Relaxed structures from a DFT study of interstitial Ta in InAl7N8 (Cm)

They can include metastable forms and reference structures, such as a clean host or a free molecule. Learned potentials proposed many of the starting structures, and made any amorphous part.

A periodic cell (Al28In4N32Ta, charge +1, atomic moments summing to 1.3 μB), relaxed in r2SCAN:
65
Lattice="-5.0701 6.3149 5.4776 5.0701 6.3149 -5.4776 -5.1002 6.3149 -5.4806" pbc="T T T"
Al -0.167 11.226 -8.076
N -0.664 9.471 -7.495
Al -2.599 9.471 -7.291
Al -2.554 12.681 -7.28
Al -2.573 15.786 -7.259
N -0.641 12.743 -7.209
N -2.955 6.32 -5.464
N 1.932 6.353 -5.468
N -3.149 9.471 -5.456
In 0.02 9.471 -5.486
N 2.121 9.471 -5.476
N -2.955 12.623 -5.464
In -5.061 12.713 -5.456
In -5.061 18.859 -5.455
Al 0.028 6.338 -5.422
Al -5.109 9.471 -5.436
N -0.666 7.782 -4.501
Al -2.54 7.897 -4.546
Al 2.557 7.909 -4.52
N -5.743 7.977 -4.503
N -5.742 10.965 -4.503
Al -2.54 11.046 -4.546
N -0.665 11.162 -4.501
Al -2.314 14.092 -4.535
N -5.911 14.257 -4.345
N -5.912 17.316 -4.344
Ta -4.273 15.787 -4.046
Al -5.118 7.914 -2.764
N -3.236 7.856 -2.766
Al -5.118 11.028 -2.764
N -3.236 11.087 -2.766
N -3.191 4.738 -2.747
Al -0.042 7.892 -2.749
N 1.882 7.91 -2.702
Al -0.043 11.052 -2.748
N -3.191 14.206 -2.748
Al 0.015 4.772 -2.634
N 1.906 4.766 -2.636
Al -5.236 14.031 -2.598
N -0.815 9.471 -2.052
N -5.736 9.471 -2.009
Al -2.692 9.472 -2.007
N -0.716 6.345 -1.929
N -0.716 12.598 -1.929
Al -2.475 3.157 -1.806
N -0.576 3.157 -1.803
Al -2.596 6.322 -1.834
Al -7.624 12.577 -1.802
Al -2.596 12.622 -1.834
N -5.711 12.514 -1.732
Al -0.866 9.471 -0.206
N -3.138 6.275 0.01
In -5.143 9.472 -0.01
N -2.864 9.472 -0.045
Al -5.042 6.291 0.056
N -7.621 9.472 0.115
Al -7.384 11.166 0.943
Al -2.513 4.718 0.957
Al -2.664 7.824 1.012
Al -2.664 11.12 1.012
N -5.533 7.732 1.077
N -5.532 11.212 1.076
N -3.188 4.718 2.775
Al -5.054 7.857 2.844
N -3.164 7.862 2.841

A periodic cell (Al56In8N64Ta, charge +1, atomic moments summing to 1.3 μB), relaxed in r2SCAN:
129
Lattice="-10.1702 -6.3149 -0.003 10.1702 -6.3149 0.003 0.0301 -6.3149 10.9582" pbc="T T T"
N -2.97 -9.472 0.019
Al -0.027 -9.472 0.041
N 1.935 -9.472 0.028
N 2.156 -6.358 0.003
N -8.014 -6.271 0
Al -5.066 -6.287 0.014
N -3.15 -6.317 0.011
In 0.045 -6.256 0.018
Al 5.105 -6.342 0.017
N 7.021 -6.313 0.014
In 5.051 -3.157 0.018
In 0.044 -0.058 0.019
N 2.522 -3.158 0.119
Al -7.416 -7.767 0.924
Al 2.755 -4.863 0.928
Al -2.534 -11.043 0.956
N -0.644 -10.96 1.011
Al 2.565 -11.022 0.959
N -0.643 -7.984 1.01
Al -2.533 -7.902 0.956
Al 2.565 -7.922 0.959
N 4.464 -7.803 1.018
Al 7.53 -7.819 1.02
N -5.59 -7.708 1.046
N 4.581 -4.921 1.049
N -5.706 -4.826 1.016
Al -2.641 -4.811 1.017
N -0.804 -4.695 1.134
N -0.804 -1.619 1.135
Ta 0.821 -3.157 1.427
N -8.28 -7.876 2.736
N 1.89 -4.754 2.739
Al -5.05 -11.08 2.786
N -3.153 -11.062 2.783
Al 5.047 -11.066 2.789
Al -0.004 -11.003 2.756
N 1.913 -11.025 2.767
Al -5.05 -7.864 2.785
N -3.153 -7.883 2.783
Al -0.005 -7.942 2.755
N 1.913 -7.92 2.766
Al 5.047 -7.878 2.789
N 6.957 -7.867 2.817
N -3.213 -4.763 2.814
Al -0.133 -14.039 2.884
Al -0.134 -4.905 2.884
N -0.702 -9.473 3.534
N -5.805 -6.32 3.537
N 4.365 -6.31 3.54
N -0.67 -3.158 3.477
Al -2.53 -12.598 3.695
Al 2.487 -12.609 3.666
Al -7.559 -9.472 3.665
N -5.655 -9.472 3.654
Al -2.58 -9.472 3.668
Al 2.581 -9.472 3.679
N 4.496 -9.472 3.687
Al 7.555 -9.472 3.666
Al -2.53 -6.347 3.695
Al 2.487 -6.336 3.666
N -0.613 -12.529 3.752
N -0.613 -6.416 3.751
In 0.01 -15.787 5.489
N -2.981 -12.638 5.504
N 1.933 -12.62 5.514
In 5.082 -12.622 5.499
N -8.058 -9.472 5.472
Al -5.106 -9.472 5.516
N -3.153 -9.472 5.511
In 0.005 -9.472 5.495
N 2.116 -9.472 5.504
Al 5.07 -9.472 5.533
N 7.038 -9.472 5.513
N -2.981 -6.307 5.503
N 1.933 -6.325 5.514
In 5.082 -6.322 5.499
Al -0.006 -12.608 5.565
Al -0.006 -6.337 5.566
Al -2.526 -14.206 6.446
Al 2.54 -14.208 6.431
Al -7.631 -11.051 6.428
Al -2.538 -11.063 6.426
Al 7.644 -11.053 6.449
Al -2.538 -7.882 6.426
N -0.646 -14.094 6.502
N -0.664 -11.164 6.501
Al 2.554 -11.035 6.464
N -5.763 -10.934 6.476
N 4.432 -10.934 6.509
N -5.763 -8.01 6.476
N 4.432 -8.01 6.509
Al 2.554 -7.909 6.464
N -0.664 -7.781 6.501
N -0.646 -4.851 6.502
N -3.146 -14.224 8.248
N 1.916 -14.19 8.242
Al 5.038 -14.201 8.215
N -8.254 -11.069 8.238
Al -5.132 -11.058 8.212
N -3.238 -11.08 8.205
Al -0.013 -11.059 8.232
Al 5.113 -11.03 8.24
N -3.239 -7.865 8.205
Al -0.013 -7.886 8.233
Al 5.113 -7.914 8.24
Al -0.001 -14.187 8.255
Al 10.169 -11.072 8.257
N 1.905 -11.046 8.28
N 7.024 -11.036 8.251
N 1.905 -7.898 8.28
Al -2.655 -9.473 8.944
N -0.786 -9.472 8.919
N -0.689 -12.613 9.028
N -5.773 -9.472 8.992
N 4.452 -9.472 8.981
N -0.689 -6.331 9.028
Al 2.494 -15.787 9.133
Al -7.568 -12.632 9.125
N -5.652 -12.638 9.142
Al -2.578 -12.63 9.126
Al 2.602 -12.627 9.128
N 4.518 -12.621 9.145
Al 7.592 -12.629 9.129
Al -2.484 -15.787 9.15
N -0.556 -15.787 9.152
Al 2.564 -9.472 9.186
Al -0.834 -9.472 10.755
In -5.029 -9.472 10.931
N -2.828 -9.472 10.921

A periodic cell (Al28In4N32Ta, charge +1, atomic moments summing to 1.4 μB), relaxed in r2SCAN:
65
Lattice="-5.0701 6.3149 5.4776 5.0701 6.3149 -5.4776 -5.1002 6.3149 -5.4806" pbc="T T T"
Al -0.022 11.012 -8.242
N -0.756 9.406 -7.46
N -0.691 12.588 -7.43
Al -2.596 12.641 -7.313
Al -2.736 9.5 -7.123
Al -0.321 12.459 -5.581
Al -4.808 15.933 -5.632
N -2.912 15.908 -5.596
N -2.943 6.339 -5.495
N 1.902 6.373 -5.477
N 2.111 9.424 -5.491
In 0.009 9.454 -5.468
N -2.981 12.638 -5.494
Al -0.033 6.334 -5.431
Al -5.149 9.505 -5.421
N -3.224 9.481 -5.352
Al -2.932 14.24 -4.555
N -0.684 7.78 -4.461
Al -2.552 7.898 -4.499
Al 2.548 7.892 -4.537
N -5.752 7.989 -4.496
N -5.779 10.984 -4.483
Al -2.643 11.091 -4.5
N -0.781 11.072 -4.462
N -5.816 17.166 -4.528
N -4.792 14.575 -4.371
N -3.191 4.653 -2.815
Al -5.102 7.88 -2.759
Al -5.073 11.039 -2.754
Al -0.013 11.055 -2.777
N 1.905 4.719 -2.728
Al -0.009 4.768 -2.677
N -3.194 7.884 -2.7
Al -0.027 7.862 -2.723
N 1.882 7.885 -2.749
N -3.179 11.026 -2.678
N -2.935 14.189 -2.617
Al -4.806 14.154 -2.545
N -5.758 9.462 -2.054
Al -7.619 9.495 -1.964
Al -2.659 6.242 -1.902
N -0.748 6.315 -1.934
N -0.658 12.582 -1.948
Al -7.544 12.65 -1.869
Al -2.447 3.172 -1.816
N -0.554 3.181 -1.798
Al -2.499 9.448 -1.8
N -0.551 9.47 -1.833
N -5.61 12.615 -1.803
Al -2.512 12.573 -1.803
N -3.457 5.943 -0.213
In -5.236 9.503 -0.056
N -3.056 9.498 0.009
In -10.118 12.621 -0.002
In -0.489 6.571 0.135
Al -3.404 7.473 0.775
Al -2.57 4.686 0.904
Al -7.536 11.107 0.919
Al -2.663 11.173 0.886
N -5.34 7.681 0.961
N -5.678 11.195 1.047
Ta -1.663 8.887 1.547
N -3.168 4.785 2.704
Al -5.144 7.876 2.804
N -3.209 7.913 2.848

A periodic cell (Al28In4N32Ta, charge +1, atomic moments summing to 1.2 μB), relaxed in r2SCAN:
65
Lattice="-5.0701 6.3149 5.4776 5.0701 6.3149 -5.4776 -5.1002 6.3149 -5.4806" pbc="T T T"
Al -0.031 11.047 -8.33
N -0.598 9.453 -7.581
Al 2.385 9.448 -7.48
N -0.491 12.665 -7.459
Al -2.438 9.41 -7.404
Al -2.387 12.669 -7.375
Al -2.607 15.785 -7.29
In -3.964 11.011 -5.81
In -0.073 9.365 -5.583
Al -0.042 6.285 -5.453
N -2.987 6.367 -5.45
N 2.092 9.431 -5.546
N -2.329 12.492 -5.487
Al -0.219 12.692 -5.522
N -3.173 15.742 -5.45
N -2.524 9.53 -5.447
Al -2.535 14.141 -4.577
N -5.769 17.276 -4.569
Al 2.388 7.814 -4.506
Al -2.443 7.891 -4.508
N -5.896 8.036 -4.504
N -5.947 14.371 -4.479
N -0.562 7.731 -4.423
N -0.148 11.129 -4.399
Al -2.007 11.057 -4.298
N -3.244 4.727 -2.807
Al -5.112 7.993 -2.83
N -3.225 7.98 -2.796
N -3.15 11.03 -2.776
Al -5.162 11.086 -2.816
Al -5.096 14.145 -2.834
N -3.223 14.154 -2.807
N 1.907 4.738 -2.702
Al -0.135 4.763 -2.739
N 1.891 7.864 -2.681
Al -0.017 7.842 -2.649
Al 0.036 11.06 -2.528
N -0.918 6.319 -2.009
N -5.804 9.506 -2.013
N -0.767 12.639 -1.966
N -0.789 3.156 -1.892
Al -2.812 6.349 -1.942
N -0.627 9.447 -1.809
Al -2.541 9.468 -1.83
Al -7.586 12.648 -1.789
N -5.675 12.646 -1.815
Al -2.644 12.625 -1.839
In -5.131 9.52 -0.059
In 0.004 0.089 -0.012
Al -1.043 3.243 0.001
Ta -0.749 6.348 0.017
N -3.191 6.412 -0.04
Al -0.025 9.435 0.017
N -3.038 9.522 -0.025
N -3.193 12.597 0
Al -7.647 11.054 0.903
Al -2.542 11.052 0.906
N -5.686 7.855 1.023
Al -2.756 7.989 0.972
N -5.782 11.17 0.989
N -1.174 4.709 1.141
Al -3.075 4.798 1.051
Al -5.148 7.908 2.777
N -3.223 7.892 2.811
N -3.212 4.769 2.963

A periodic cell (Al56In8N64Ta, charge +5), relaxed in r2SCAN:
129
Lattice="-10.1702 -6.3149 -0.003 10.1702 -6.3149 0.003 0.0301 -6.3149 10.9582" pbc="T T T"
In -5.083 -9.467 0.003
N -2.967 -9.473 0
In 5.085 -9.481 0.021
N -8.118 -6.322 0.049
N -3.176 -6.308 0.01
In -0.011 -6.322 0.01
N 2.097 -6.323 0.023
N 7.01 -6.325 0.021
In 10.119 -6.318 0.035
N -2.992 -3.165 0.018
N 1.946 -3.161 0.027
Al -0.044 -9.47 0.069
N 1.917 -9.465 0.051
Al -5.115 -6.321 0.055
Al 5.065 -6.292 0.089
Al 0.018 -3.165 0.064
Al 2.548 -4.751 0.942
Al 2.527 -11.056 0.975
Al -2.549 -11.037 0.964
N -0.676 -10.933 1.03
N -0.679 -8.005 1.023
Al -7.63 -7.893 0.955
Al -2.55 -7.9 0.957
Al 2.543 -7.885 0.98
Al 7.621 -7.901 0.973
N -5.758 -7.775 1.006
N 4.426 -7.78 1.011
N -5.764 -4.85 1.001
N 4.421 -4.84 1.024
Al -2.543 -4.748 0.964
N -0.677 -4.624 0.997
N -0.685 -1.713 1.001
N -8.307 -7.88 2.733
Al -5.105 -7.866 2.729
Al 10.133 -7.9 2.734
Al -5.091 -4.754 2.75
N 1.866 -4.762 2.731
Al 5.065 -4.759 2.748
Al -0.038 -4.748 2.731
N -3.196 -11.067 2.784
Al 0.001 -11.033 2.761
N 1.912 -11.028 2.774
N -3.198 -7.891 2.783
Al -0.004 -7.92 2.752
N 1.91 -7.925 2.771
Al 5.082 -7.879 2.763
N 6.994 -7.881 2.764
N -3.178 -4.763 2.757
Al -7.713 -9.477 3.445
N -5.782 -9.468 3.544
N -0.714 -9.476 3.536
N -5.784 -6.326 3.527
N 4.381 -6.302 3.544
N -0.691 -3.167 3.501
Al -2.477 -12.647 3.62
Al 2.502 -12.621 3.629
Al -2.581 -9.48 3.605
Al 2.625 -9.476 3.647
Al 7.574 -9.481 3.641
Al -2.485 -6.314 3.623
Al 2.493 -6.337 3.624
N -0.564 -12.631 3.659
N 4.541 -9.474 3.664
N -0.575 -6.328 3.659
Al -6.023 -9.422 5.32
N -7.929 -9.458 5.447
In 0.105 -9.461 5.44
In 0.002 -3.139 5.433
N -2.921 -12.678 5.463
Al 0.077 -12.655 5.465
In -5.019 -12.63 5.465
N 1.998 -12.628 5.493
N 2.19 -9.473 5.482
Al 5.1 -9.472 5.507
N 7.069 -9.484 5.506
In -5.03 -6.306 5.454
N -2.919 -6.288 5.475
Al 0.019 -6.324 5.47
N 1.956 -6.345 5.485
N -3.033 -9.522 5.607
Al -2.241 -11.252 6.343
Al -2.492 -14.245 6.428
Al -7.79 -11.116 6.377
Al 2.596 -11.036 6.434
Al 7.698 -11.029 6.432
Al 2.602 -7.918 6.431
Al -2.365 -7.761 6.381
N -0.588 -14.092 6.482
Al 2.479 -14.119 6.487
N -0.467 -11.184 6.471
N 4.478 -10.951 6.496
N -5.739 -10.87 6.524
N -5.715 -8.044 6.539
N 4.476 -7.979 6.495
N -0.568 -7.781 6.49
N -0.533 -4.845 6.492
Ta -4.131 -9.666 7.206
N -3.139 -14.217 8.234
Al -0.013 -14.167 8.245
Al 0.066 -11.073 8.245
N 1.948 -11.057 8.241
N -3.066 -10.984 8.155
Al 5.12 -10.972 8.233
N 7.043 -11.037 8.232
N -3.273 -8.019 8.173
Al 0.042 -7.899 8.235
N 1.918 -7.929 8.226
Al 5.113 -7.915 8.236
N 1.926 -14.138 8.269
N -8.066 -11.095 8.275
Al 10.176 -11.083 8.265
Al 4.858 -14.011 8.356
Al -6.061 -11.148 8.367
N -0.704 -12.606 8.995
N 4.411 -9.45 9.003
N -5.781 -9.422 8.954
N -0.697 -6.344 8.988
Al -2.459 -15.783 9.145
N -0.502 -15.796 9.141
N -0.508 -9.475 9.149
Al 2.533 -9.495 9.14
Al 2.389 -15.68 9.21
Al -7.659 -12.835 9.25
N -5.741 -12.712 9.193
Al -2.573 -12.664 9.157
Al 7.594 -12.576 9.17
Al 2.565 -12.548 9.187
N 4.489 -12.5 9.213
Al -2.334 -9.474 9.274

A periodic cell (Al28In4N32Ta, charge +5), relaxed in r2SCAN:
65
Lattice="-5.0701 6.3149 5.4776 5.0701 6.3149 -5.4776 -5.1002 6.3149 -5.4806" pbc="T T T"
Al 0.165 11.124 -8.162
N -0.78 9.47 -7.514
Al -2.567 15.787 -7.472
Al -2.503 12.634 -7.357
N -0.602 12.608 -7.364
Al -2.842 9.472 -7.083
Al -4.721 15.787 -5.667
N 1.797 6.426 -5.529
Al -0.165 6.476 -5.543
In 0.021 9.472 -5.473
N 2.113 9.472 -5.491
Al -0.167 12.467 -5.543
In -5.039 12.62 -5.5
N -2.903 12.619 -5.49
N -2.863 15.787 -5.5
Al -5.182 9.471 -5.368
N -3.246 9.472 -5.329
Al 2.529 7.885 -4.552
N -0.717 7.839 -4.467
Al -2.57 7.906 -4.467
N -5.769 7.95 -4.483
N -5.769 10.993 -4.483
Al -2.57 11.037 -4.467
N -0.717 11.104 -4.466
Al -2.437 14.149 -4.527
N -5.493 14.414 -4.505
N -5.498 17.159 -4.505
Al -5.069 7.889 -2.769
Al -0.007 7.881 -2.751
N 1.896 7.855 -2.75
Al -5.069 11.054 -2.769
Al -0.006 11.062 -2.751
N -3.052 4.722 -2.737
N 1.908 4.681 -2.735
N -3.172 7.915 -2.661
N -3.172 11.028 -2.66
Al -4.902 14.133 -2.684
N -3.05 14.221 -2.736
Al -0.083 4.749 -2.608
N -5.778 9.471 -2.114
N -0.695 6.343 -1.941
Al -7.573 12.625 -1.879
N -5.671 12.65 -1.886
N -0.694 12.6 -1.941
Al -2.456 3.157 -1.806
N -0.55 3.157 -1.769
Al -2.567 6.34 -1.807
Al -2.467 9.471 -1.804
N -0.531 9.471 -1.809
Al -2.566 12.602 -1.806
In -5.373 9.472 -0.158
N -3.274 6.202 -0.052
In -10.11 12.637 -0.022
N -7.973 12.639 -0.013
N -3.049 9.471 0.13
Al -2.542 4.743 0.925
Al -3.497 7.713 0.897
Al -3.492 11.229 0.899
N -5.494 7.734 1
Al -7.507 11.11 0.951
N -5.493 11.21 1
Ta -1.563 9.47 1.578
N -3.174 4.774 2.728
N -3.161 7.948 2.741
Al -5.153 7.879 2.87

A periodic cell (Al28In4N32Ta, charge +5), relaxed in r2SCAN:
65
Lattice="-5.0701 6.3149 5.4776 5.0701 6.3149 -5.4776 -5.1002 6.3149 -5.4806" pbc="T T T"
Al -0.306 10.998 -8.1
N -0.743 9.376 -7.424
Al -2.579 15.704 -7.421
Al -2.612 9.373 -7.291
Al 2.589 9.371 -7.296
Al -2.53 12.625 -7.295
N -0.612 12.607 -7.277
N -2.925 15.549 -5.578
In -0.028 9.402 -5.473
N 2.066 9.432 -5.492
N -3.233 9.469 -5.493
N -3.023 12.563 -5.505
N -2.937 6.199 -5.362
Al -0.082 12.544 -5.412
Al -2.713 7.999 -4.572
Al -2.586 11.009 -4.563
N -0.78 7.627 -4.477
Al 2.527 7.898 -4.536
N -5.809 10.927 -4.518
N -0.716 11.066 -4.479
Al -2.504 14.055 -4.528
N -5.904 14.218 -4.47
N -5.437 17.153 -4.506
N -5.764 7.995 -4.45
Al -1.476 6.002 -3.817
N 1.862 7.813 -2.765
Al -5.129 11.004 -2.795
N -3.242 11.007 -2.778
Al -5.126 14.179 -2.79
N -3.211 14.206 -2.777
N -3.079 4.707 -2.74
N 2.015 4.694 -2.663
Al -5.12 7.849 -2.73
N -3.208 7.81 -2.75
Al -0.013 7.89 -2.7
Al -0.045 10.987 -2.747
Al 0.148 4.594 -2.556
N -0.805 6.221 -2.062
N -5.766 9.433 -2.026
N -0.743 12.553 -2.039
N -0.714 9.414 -1.875
Al -2.637 9.453 -1.943
N -5.676 12.588 -1.871
Al -2.619 12.585 -1.946
N -0.583 3.071 -1.805
Al -7.575 12.545 -1.846
Al -2.74 6.317 -1.663
Al -4.93 12.689 -0.187
N -3.052 12.665 -0.068
In -0.276 12.688 -0.087
Al -0.066 3.148 0.04
In -0.018 6.302 -0.013
In -5.248 9.398 -0.045
N -2.892 9.449 -0.003
Al -0.904 9.377 -0.028
N -3.238 6.242 0.087
Ta -8.536 10.754 0.838
Al -3.128 11.077 0.944
Al -2.573 4.677 0.963
N -5.703 7.713 1.022
Al -2.676 7.776 1.037
N -5.21 11.21 1.031
N -3.2 4.682 2.791
Al -5.087 7.809 2.757
N -3.204 7.794 2.839

A periodic cell (Al28In4N32Ta, atomic moments summing to 0.6 μB), relaxed in r2SCAN:
65
Lattice="-5.0701 6.3149 5.4776 5.0701 6.3149 -5.4776 -5.1002 6.3149 -5.4806" pbc="T T T"
Al 0.03 11.1 -8.293
Al -2.178 9.445 -8.149
N -0.466 9.445 -7.59
Al 2.413 9.445 -7.37
Al -2.539 12.565 -7.282
N -0.635 12.564 -7.285
Al -2.655 15.76 -7.258
Ta -3.838 9.445 -6.399
In -5.037 6.558 -5.514
In -0.258 9.444 -5.513
N 2.088 9.445 -5.46
In -5.037 12.329 -5.514
Al -0.085 12.622 -5.46
N -2.93 6.266 -5.435
N -2.93 12.624 -5.436
N -3.21 15.76 -5.43
N -2.699 9.445 -4.923
N -5.756 14.216 -4.534
Al -2.56 14.208 -4.543
N -5.756 17.302 -4.534
Al -2.457 7.737 -4.36
N -0.562 7.706 -4.41
Al 2.271 7.798 -4.43
Al -2.457 11.153 -4.361
N -0.562 11.183 -4.41
N -6.066 7.884 -4.282
N -6.068 11.006 -4.28
N -3.183 4.726 -2.751
N 1.888 4.718 -2.848
Al -5.04 14.104 -2.816
N -3.183 14.164 -2.751
Al -0.108 4.774 -2.744
Al -5.183 7.878 -2.675
Al -5.183 11.012 -2.674
N -3.261 7.836 -2.645
N 1.814 7.832 -2.594
Al -0.055 7.854 -2.636
Al -0.055 11.034 -2.636
N -3.261 11.055 -2.645
N -0.757 3.129 -1.934
N -0.789 6.307 -1.942
N -5.836 9.445 -1.895
Al -2.558 9.445 -1.865
N -0.789 12.582 -1.942
Al -2.647 6.266 -1.804
N -0.65 9.445 -1.81
Al -7.61 12.64 -1.804
N -5.705 12.64 -1.806
Al -2.647 12.624 -1.803
N -3.246 6.274 -0.013
In -5.047 9.445 0.032
N -2.942 9.446 -0.006
Al -0.055 9.444 0.029
Al -5.155 12.582 0.018
N -3.246 12.617 -0.012
Al -0.922 3.131 0.212
Al -2.524 7.779 0.801
Al -2.524 11.112 0.801
Al -7.63 10.997 0.935
Al -2.8 4.778 1.048
N -5.764 7.764 0.99
N -5.764 11.125 0.99
N -3.182 7.858 2.63
Al -5.178 7.801 2.733
N -3.257 4.744 2.884

A periodic cell (Al56In8N64Ta, atomic moments summing to 0.6 μB), relaxed in r2SCAN:
129
Lattice="-10.1702 -6.3149 -0.003 10.1702 -6.3149 0.003 0.0301 -6.3149 10.9582" pbc="T T T"
In 4.984 -9.471 0.026
N -7.965 -6.36 0.009
Al -5.114 -6.325 0.008
N 2.215 -6.264 0.012
Al 5.057 -6.302 0.011
Al -0.017 -3.161 0.013
N 1.95 -3.156 0.005
Al -0.831 -9.466 0.209
N 2.4 -9.47 0.536
Al -7.607 -7.926 0.935
Al 7.659 -7.897 0.915
Al -2.508 -4.735 0.911
N -0.615 -4.696 0.929
Al 2.567 -4.7 0.938
N -0.618 -1.627 0.932
Al -2.696 -11.157 1.024
N -5.705 -7.81 1.005
Al -2.7 -7.785 1.027
N 4.518 -7.714 1.047
N -5.653 -4.914 1.043
N 4.469 -4.816 1.009
Al 2.65 -11.178 1.08
Al 2.65 -7.763 1.079
N -0.888 -11.037 1.179
N -0.895 -7.902 1.187
N -8.258 -7.911 2.738
N -3.143 -4.763 2.749
Al -0.016 -4.737 2.692
N 1.913 -4.718 2.741
Al -0.017 -1.581 2.694
N -3.254 -11.073 2.823
N 1.877 -11.076 2.815
Al -0.033 -11.044 2.794
Al -5.14 -7.882 2.778
N -3.258 -7.872 2.826
Al -0.033 -7.9 2.795
N 1.878 -7.868 2.816
Al 5.124 -7.863 2.768
N 7.027 -7.868 2.753
Al -5.046 -4.767 2.764
Al 5.033 -4.747 2.781
N -5.815 -6.312 3.53
N 4.357 -6.316 3.534
N -0.696 -3.159 3.458
Al -7.606 -9.472 3.616
N -0.726 -9.473 3.551
Al 2.59 -9.472 3.616
N 4.524 -9.472 3.639
Al 7.594 -9.473 3.62
Al -2.488 -12.633 3.653
N -0.58 -12.649 3.673
Al 2.471 -12.638 3.653
N -5.697 -9.472 3.68
Al -2.616 -9.472 3.662
Al -2.489 -6.313 3.653
N -0.58 -6.296 3.674
Al 2.472 -6.306 3.653
N -8.067 -9.472 5.44
In -0.017 -3.157 5.436
In -5.064 -12.619 5.47
N -2.962 -12.621 5.48
Al -0.022 -12.622 5.49
N 1.924 -12.602 5.476
Al -5.095 -9.472 5.509
N -3.153 -9.473 5.515
In 0.048 -9.473 5.476
N 2.154 -9.473 5.468
Al 5.071 -9.472 5.487
N 7.029 -9.473 5.479
In -5.065 -6.326 5.469
N -2.962 -6.325 5.479
Al -0.021 -6.324 5.488
N 1.925 -6.343 5.476
Al 2.522 -14.155 6.299
Al -7.649 -11.104 6.296
Al -2.532 -14.203 6.404
N -0.657 -14.085 6.446
Al -2.486 -11.053 6.415
Al 7.637 -11.057 6.406
Al 2.561 -11.042 6.42
Al -2.486 -7.893 6.415
Al 2.561 -7.903 6.42
N -0.659 -4.861 6.441
N -0.62 -11.162 6.48
N -5.771 -10.921 6.51
N 4.438 -10.941 6.469
N -5.771 -8.023 6.51
N 4.438 -8.004 6.469
N -0.62 -7.783 6.479
N 1.933 -14.224 8.115
N -8.24 -11.034 8.112
N -3.194 -14.208 8.206
Al -0.042 -14.148 8.192
Al -4.946 -11.091 8.202
N -3.088 -11.057 8.21
Al 0.01 -11.063 8.234
N 1.936 -11.083 8.232
N 6.978 -11.053 8.208
Al 5.075 -11.042 8.207
Al -4.945 -7.854 8.201
N -3.087 -7.888 8.21
Al 0.01 -7.883 8.234
N 1.936 -7.862 8.232
Al 5.074 -7.903 8.207
Al -0.045 -4.798 8.183
Al -7.15 -9.472 8.285
N -5.474 -9.472 8.916
Al -2.552 -15.788 9.016
N -0.69 -15.792 8.961
N -0.7 -12.607 8.976
N 4.408 -9.473 8.985
N -0.696 -6.337 8.977
Al 2.62 -12.659 9.124
Al -7.552 -12.599 9.121
N -5.634 -12.618 9.108
Al -2.559 -12.637 9.121
N 4.539 -12.641 9.11
Al 7.612 -12.623 9.123
Al -2.472 -9.473 9.132
N -0.544 -9.473 9.122
Al 2.505 -9.473 9.121
Ta 1.338 -15.787 9.995
In 0.111 -18.745 10.916
In -5.018 -15.785 10.922
N -2.838 -15.786 10.948
In 0.12 -12.846 10.91
N -3.166 -12.614 10.942
N 7.007 -12.645 10.945
N -2.963 -9.473 10.951

A periodic cell (Al28In4N32Ta, charge +4, atomic moments summing to 0.7 μB), relaxed in r2SCAN:
65
Lattice="-5.0701 6.3149 5.4776 5.0701 6.3149 -5.4776 -5.1002 6.3149 -5.4806" pbc="T T T"
Al -0.921 11.164 -8.107
N -0.789 9.461 -7.432
Al -2.615 15.788 -7.271
Al -2.773 9.469 -7.178
N -0.681 12.718 -7.232
Al -2.595 12.815 -7.197
Al 0.034 6.363 -5.461
N 1.95 6.377 -5.482
In 0.08 9.47 -5.489
N 2.178 9.472 -5.45
In -5.065 6.284 -5.439
N -2.966 6.286 -5.408
N -3.145 9.472 -5.364
In -5.062 12.663 -5.432
N -2.967 12.664 -5.406
Al -5.061 9.472 -5.337
N -2.953 15.796 -5.328
N -0.648 7.788 -4.503
Al -2.517 7.877 -4.514
Al 2.568 7.915 -4.489
N -5.736 7.975 -4.451
N -5.737 10.969 -4.451
Al -2.519 11.071 -4.513
N -0.65 11.152 -4.506
Al -2.301 14.136 -4.519
N -5.811 17.202 -4.453
N -5.794 14.38 -4.436
Ta -4.175 15.825 -3.571
Al -0.032 7.888 -2.754
Al -0.036 11.053 -2.757
N -2.972 4.609 -2.739
Al 0.093 4.796 -2.671
N 2.09 4.81 -2.666
N -3.202 7.847 -2.728
Al -5.102 7.894 -2.723
N 1.866 7.929 -2.696
Al -5.102 11.041 -2.723
N -3.203 11.094 -2.727
N -2.999 14.332 -2.728
Al -5.995 14.078 -2.62
N -5.781 9.468 -1.97
Al -2.618 9.471 -2.008
N -0.662 6.323 -1.932
N -0.705 9.47 -1.949
N -0.667 12.619 -1.936
N -0.325 3.153 -1.774
Al -2.563 6.283 -1.835
Al -2.57 12.665 -1.839
Al -2.211 3.143 -1.679
Al -7.67 12.438 -1.722
N -5.754 12.526 -1.748
Al -0.886 9.473 -0.157
In -5.047 9.464 -0.055
N -2.849 9.468 -0.05
Al -5.043 6.266 0.017
N -3.122 6.252 -0.006
Al -2.683 7.815 0.899
Al -7.343 11.136 0.939
Al -2.689 11.127 0.897
Al -2.503 4.713 0.986
N -5.504 7.763 1.033
N -5.486 11.176 1.031
N -3.207 4.698 2.777
Al -4.98 7.828 2.802
N -2.981 7.813 2.809
